Relaxed surfaces of Ti6N (P-31m)

Miller indices refer to the conventional cell with roughly a = 5.1 Å, c = 4.7 Å. A slab's termination, or an adsorbate's site, needn't be the most stable one. Unless it was free, the lattice is the bulk crystal's, which may come from another functional.

A (0001) slab (2 N and 12 Ti atoms), relaxed in r2SCAN:
14
Lattice="5.1144 0 0 -2.5572 4.4292 0 0 0 21.9107" pbc="T T F"
Ti 3.477 0 7.403
Ti 0.819 1.418 7.403
Ti -1.739 3.011 7.403
N 0 0 8.605
Ti 1.686 0 9.756
Ti -0.843 1.46 9.756
Ti 1.714 2.969 9.756
Ti 3.429 0 12.154
Ti 0.843 1.46 12.154
Ti -1.714 2.969 12.154
N 0 0 13.305
Ti 1.637 0 14.508
Ti -0.819 1.418 14.508
Ti 1.739 3.011 14.508

A (0001) slab with Cl added as an adsorbate (1 Cl, 6 N and 36 Ti atoms), relaxed in r2SCAN with the first 21 atoms held:
43
Lattice="0 8.8584 0 -7.6716 4.4292 0 0 0 21.9107" pbc="T T F"
Ti -1.739 3.011 6.153
Ti -4.195 4.429 6.153
Ti -6.853 5.847 6.153
Ti -1.739 5.847 6.153
Ti -4.296 7.44 6.153
Ti -6.752 8.858 6.153
Ti -1.637 8.858 6.153
Ti -4.296 10.276 6.153
Ti -6.853 11.87 6.153
N 0 0 7.355
N -2.557 4.429 7.355
N -5.114 8.858 7.355
Ti -0.843 1.46 8.506
Ti -3.4 2.969 8.506
Ti -5.986 4.429 8.506
Ti -0.871 4.429 8.506
Ti -3.4 5.889 8.506
Ti -5.957 7.398 8.506
Ti -0.843 7.398 8.506
Ti -3.429 8.858 8.506
Ti -5.957 10.318 8.506
Ti -1.723 2.978 10.888
Ti -4.244 4.438 10.898
Ti -6.834 5.878 10.888
Ti -1.715 5.901 10.916
Ti -4.262 7.392 10.916
Ti -6.788 8.861 10.888
Ti -1.695 8.852 10.915
Ti -4.264 10.314 10.898
Ti -6.837 11.822 10.898
N -2.562 4.432 12.054
N -5.11 8.861 12.054
N 0 8.853 12.054
Ti -0.788 1.483 13.217
Ti -3.379 2.977 13.231
Ti -6.003 4.442 13.23
Ti -0.878 4.37 13.214
Ti -6.004 7.434 13.217
Ti -5.959 10.296 13.231
Ti -3.353 5.797 13.3
Ti -0.787 7.485 13.299
Ti -3.53 8.863 13.298
Cl -2.558 7.383 15.045

A (0001) slab with Cl added as an adsorbate (1 Cl, 6 N and 36 Ti atoms), relaxed in r2SCAN with the first 21 atoms held:
43
Lattice="0 8.8584 0 -7.6716 4.4292 0 0 0 21.9107" pbc="T T F"
Ti -1.739 3.011 6.153
Ti -4.195 4.429 6.153
Ti -6.853 5.847 6.153
Ti -1.739 5.847 6.153
Ti -4.296 7.44 6.153
Ti -6.752 8.858 6.153
Ti -1.637 8.858 6.153
Ti -4.296 10.276 6.153
Ti -6.853 11.87 6.153
N 0 0 7.355
N -2.557 4.429 7.355
N -5.114 8.858 7.355
Ti -0.843 1.46 8.506
Ti -3.4 2.969 8.506
Ti -5.986 4.429 8.506
Ti -0.871 4.429 8.506
Ti -3.4 5.889 8.506
Ti -5.957 7.398 8.506
Ti -0.843 7.398 8.506
Ti -3.429 8.858 8.506
Ti -5.957 10.318 8.506
Ti -1.709 2.96 10.922
Ti -4.231 4.401 10.899
Ti -6.816 5.887 10.913
Ti -1.696 5.865 10.899
Ti -4.282 7.416 10.889
Ti -1.69 8.846 10.913
Ti -6.808 8.86 10.878
Ti -4.269 10.325 10.878
Ti -6.834 11.837 10.894
N -5.136 8.896 12.04
N 0.001 -0.001 12.06
N -2.552 4.42 12.068
Ti -3.411 5.908 13.16
Ti -5.921 7.45 13.214
Ti -3.491 8.853 13.214
Ti -5.958 10.319 13.234
Ti -0.8 1.385 13.3
Ti -3.435 3.062 13.305
Ti -6.029 4.405 13.276
Ti -0.935 4.506 13.305
Ti -0.8 7.424 13.276
Cl -1.662 2.879 15.055

A (0001) slab with OH added as an adsorbate (1 H, 6 N, 1 O and 36 Ti atoms), relaxed in r2SCAN with the first 21 atoms held:
44
Lattice="0 8.8584 0 -7.6716 4.4292 0 0 0 21.9107" pbc="T T F"
Ti -1.739 3.011 6.153
Ti -4.195 4.429 6.153
Ti -6.853 5.847 6.153
Ti -1.739 5.847 6.153
Ti -4.296 7.44 6.153
Ti -6.752 8.858 6.153
Ti -1.637 8.858 6.153
Ti -4.296 10.276 6.153
Ti -6.853 11.87 6.153
N 0 0 7.355
N -2.557 4.429 7.355
N -5.114 8.858 7.355
Ti -0.843 1.46 8.506
Ti -3.4 2.969 8.506
Ti -5.986 4.429 8.506
Ti -0.871 4.429 8.506
Ti -3.4 5.889 8.506
Ti -5.957 7.398 8.506
Ti -0.843 7.398 8.506
Ti -3.429 8.858 8.506
Ti -5.957 10.318 8.506
Ti -1.699 2.97 10.897
Ti -4.223 4.426 10.889
Ti -6.837 5.902 10.897
Ti -1.694 5.889 10.919
Ti -4.282 7.38 10.918
Ti -6.807 8.846 10.898
Ti -1.696 8.877 10.919
Ti -4.284 10.302 10.89
Ti -6.836 11.846 10.889
N -0.017 0.021 12.058
N -2.53 4.433 12.057
N -5.124 8.833 12.058
Ti -3.418 2.968 13.168
Ti -5.975 4.414 13.168
Ti -3.406 5.826 13.246
Ti -0.785 7.424 13.246
Ti -3.48 8.895 13.247
Ti -5.949 10.335 13.169
Ti -0.751 1.417 13.333
Ti -0.954 4.371 13.332
Ti -5.966 7.499 13.332
O 0 2.953 14.527
H -0.001 2.954 15.492

A (0001) slab with OH added as an adsorbate (1 H, 6 N, 1 O and 36 Ti atoms), relaxed in r2SCAN with the first 21 atoms held:
44
Lattice="0 8.8584 0 -7.6716 4.4292 0 0 0 21.9107" pbc="T T F"
Ti -1.739 3.011 6.153
Ti -4.195 4.429 6.153
Ti -6.853 5.847 6.153
Ti -1.739 5.847 6.153
Ti -4.296 7.44 6.153
Ti -6.752 8.858 6.153
Ti -1.637 8.858 6.153
Ti -4.296 10.276 6.153
Ti -6.853 11.87 6.153
N 0 0 7.355
N -2.557 4.429 7.355
N -5.114 8.858 7.355
Ti -0.843 1.46 8.506
Ti -3.4 2.969 8.506
Ti -5.986 4.429 8.506
Ti -0.871 4.429 8.506
Ti -3.4 5.889 8.506
Ti -5.957 7.398 8.506
Ti -0.843 7.398 8.506
Ti -3.429 8.858 8.506
Ti -5.957 10.318 8.506
Ti -1.711 2.964 10.893
Ti -4.237 4.397 10.908
Ti -6.823 5.888 10.925
Ti -1.689 5.868 10.908
Ti -4.282 7.417 10.888
Ti -6.81 8.868 10.876
Ti -1.687 8.853 10.925
Ti -4.275 10.332 10.877
Ti -6.837 11.841 10.901
N -5.137 8.898 12.035
N -0.004 0.008 12.082
N -2.55 4.418 12.061
Ti -3.405 5.899 13.166
Ti -5.915 7.446 13.203
Ti -3.491 8.851 13.202
Ti -5.955 10.309 13.244
Ti -0.814 1.413 13.33
Ti -3.375 3.028 13.297
Ti -6.029 4.406 13.279
Ti -0.933 4.438 13.297
Ti -0.799 7.424 13.28
O -1.666 2.888 14.523
H -1.696 2.94 15.486
